Relaxed surfaces of Nb2O4Rb (Amm2)

Miller indices refer to the conventional cell with roughly a = 16.5 Å, b = 5.8 Å, c = 5.9 Å. A slab's termination, or an adsorbate's site, needn't be the most stable one. Unless it was free, the lattice is the bulk crystal's, which may come from another functional.

A (100) slab with Nb2RbO3 beyond the crystal's formula (Nb10O19Rb5), relaxed in r2SCAN:
34
Lattice="4.1569 0 0 -0.0131 4.1568 0 0 0 40.5259" pbc="T T F"
Rb 2.086 2.065 7.757
O 0.001 4.143 7.976
Nb 0.001 4.142 9.813
O 0.007 2.064 9.999
O 2.079 4.143 9.999
O 2.087 2.064 12.062
Nb 0.008 2.065 12.152
Nb 2.079 4.143 12.152
O 0.006 2.062 14.224
Nb 0.005 4.139 14.244
O 2.082 4.144 14.224
Rb 2.057 2.093 16.274
O 0.023 4.121 16.281
Nb 4.027 0.129 18.268
O 0.009 1.984 18.263
O 2.16 4.141 18.263
Rb 2.03 2.121 20.263
O 0.034 4.109 20.263
Nb 4.027 0.129 22.258
O 0.009 1.984 22.263
O 2.16 4.141 22.263
O 0.023 4.121 24.245
Rb 2.057 2.093 24.252
O 0.006 2.062 26.302
Nb 0.005 4.139 26.282
O 2.082 4.144 26.302
Nb 0.008 2.065 28.374
Nb 2.079 4.143 28.374
O 2.087 2.064 28.464
O 0.007 2.064 30.527
O 2.079 4.143 30.527
Nb 0.001 4.142 30.713
O 0.001 4.143 32.549
Rb 2.086 2.065 32.769

A (100) slab with RbO beyond the crystal's formula (Nb6O13Rb4), relaxed in r2SCAN:
23
Lattice="4.1569 0 0 -0.0131 4.1568 0 0 0 32.1981" pbc="T T F"
Rb 2.025 2.126 7.586
O 0.011 4.133 7.835
Nb 4.048 0.108 9.632
O 0.024 1.997 9.79
O 2.147 4.127 9.79
Rb 2.07 2.08 11.767
O 0.015 4.129 11.956
Nb 0.002 4.142 13.825
O 0.008 2.06 13.982
O 2.083 4.142 13.982
Nb 0.01 2.065 16.099
O 2.088 2.062 16.099
Nb 2.078 4.14 16.099
O 0.008 2.06 18.216
O 2.083 4.142 18.216
Nb 0.002 4.142 18.373
O 0.015 4.129 20.242
Rb 2.07 2.08 20.431
O 0.024 1.997 22.408
O 2.147 4.127 22.408
Nb 4.048 0.108 22.566
O 0.011 4.133 24.363
Rb 2.025 2.126 24.612

A (100) slab with Rb2 beyond the crystal's formula (Nb12O24Rb8), relaxed in r2SCAN:
44
Lattice="4.1569 0 0 0.0263 8.3137 0 0 0 32.1981" pbc="T T F"
Rb 2.107 6.03 7.647
Rb 2.057 2.244 7.793
O 4.081 4.099 8.006
O 4.099 1.819 9.706
O 4.113 6.286 9.728
O 2.021 8.21 9.708
Nb 0.109 4.347 9.848
O 1.981 4.204 9.872
Nb 0.132 0.011 10.094
O 4.119 4.149 11.841
Rb 2.11 2.154 11.942
O 0.063 8.302 11.902
Rb 2.127 6.206 12.016
O 2.093 0.005 14.019
O 0.014 2.079 14.003
O 2.088 4.155 13.994
Nb 4.164 4.152 13.984
O 0.028 6.236 14.009
Nb 0.017 0.006 14.085
Nb 2.085 0.002 16.101
Nb 0.013 2.081 16.097
O 2.092 2.08 16.101
Nb 2.099 4.159 16.097
Nb 0.026 6.237 16.101
O 2.105 6.237 16.097
Nb 0.03 4.162 18.113
O 0.015 2.079 18.189
O 2.106 4.162 18.179
O 0.027 6.236 18.195
O 2.101 8.312 18.204
Nb 4.178 8.309 18.214
Rb 2.114 2.049 20.182
O 0.05 4.145 20.297
Rb 2.123 6.31 20.256
O 4.132 8.305 20.357
Nb 0.145 4.168 22.104
O 1.968 0.047 22.326
Nb 0.096 0.19 22.35
O 4.1 2.13 22.47
O 2.008 4.053 22.49
O 4.112 5.976 22.492
O 4.094 8.255 24.192
Rb 2.07 6.401 24.405
Rb 2.094 1.873 24.551

A (100) slab with Rb5O4 beyond the crystal's formula (Nb14O32Rb12), relaxed in r2SCAN:
58
Lattice="5.8694 0 0 0 5.888 0 0 0 40.2072" pbc="T T F"
Rb 2.935 5.371 7.317
O 2.935 1.341 9.187
O 1.508 3.979 9.183
O 4.361 3.979 9.183
Rb 0 0.458 9.286
Nb 2.935 3.071 9.848
Rb 2.935 0.166 11.805
O 2.935 3.069 11.782
Rb 0 3.307 11.752
O 0 0.207 11.959
Nb 0 0.424 13.76
O 1.437 1.636 13.883
O 4.432 1.636 13.883
O 1.524 4.546 13.859
O 4.346 4.546 13.859
Nb 2.935 3.316 13.961
Rb 2.935 0.247 15.904
O 2.935 3.143 15.866
Rb 0 3.187 15.902
O 0 0.176 15.96
Nb 0 0.209 17.841
O 1.448 1.664 18.014
O 4.421 1.664 18.014
Nb 2.935 3.154 18.019
O 1.452 4.644 18.016
O 4.417 4.644 18.016
O 2.935 0.211 20.104
Nb 1.508 1.726 20.104
Nb 4.361 1.726 20.104
O 0 3.156 20.104
Nb 1.509 4.586 20.104
Nb 4.36 4.586 20.104
O 1.448 1.664 22.193
O 4.421 1.664 22.193
Nb 2.935 3.154 22.188
O 1.452 4.644 22.192
O 4.417 4.644 22.192
Nb 0 0.209 22.366
O 0 0.176 24.248
Rb 2.935 0.247 24.303
O 2.935 3.143 24.342
Rb 0 3.187 24.305
Nb 2.935 3.316 26.246
O 1.437 1.636 26.324
O 4.432 1.636 26.324
O 1.524 4.546 26.348
O 4.346 4.546 26.348
Nb 0 0.424 26.447
O 0 0.207 28.248
Rb 2.935 0.166 28.402
O 2.935 3.069 28.425
Rb 0 3.307 28.455
Nb 2.935 3.071 30.359
Rb 0 0.458 30.921
O 2.935 1.341 31.02
O 1.508 3.979 31.024
O 4.361 3.979 31.024
Rb 2.935 5.371 32.89
